Relaxed structures: Au5Sn with Ag on 4 of 20 Au sites

The cell and atoms relaxed within their starting symmetry. The learned potential PET-MAD chose the sites of any additives.

The crystal (AgAu4Sn), relaxed in r2SCAN:
{"group": "C2", "cell": {"a": 8.831, "b": 5.17, "c": 5.711, "beta": 122.37}, "sites": [["Ag", "2a", 0, 0.3221, 0], ["Au", "4c", 0.1646, 0.8286, 0.9986], ["Au", "4c", 0.1698, 0.0061, 0.5068], ["Sn", "2b", 0, 0.5085, 0.5]]}
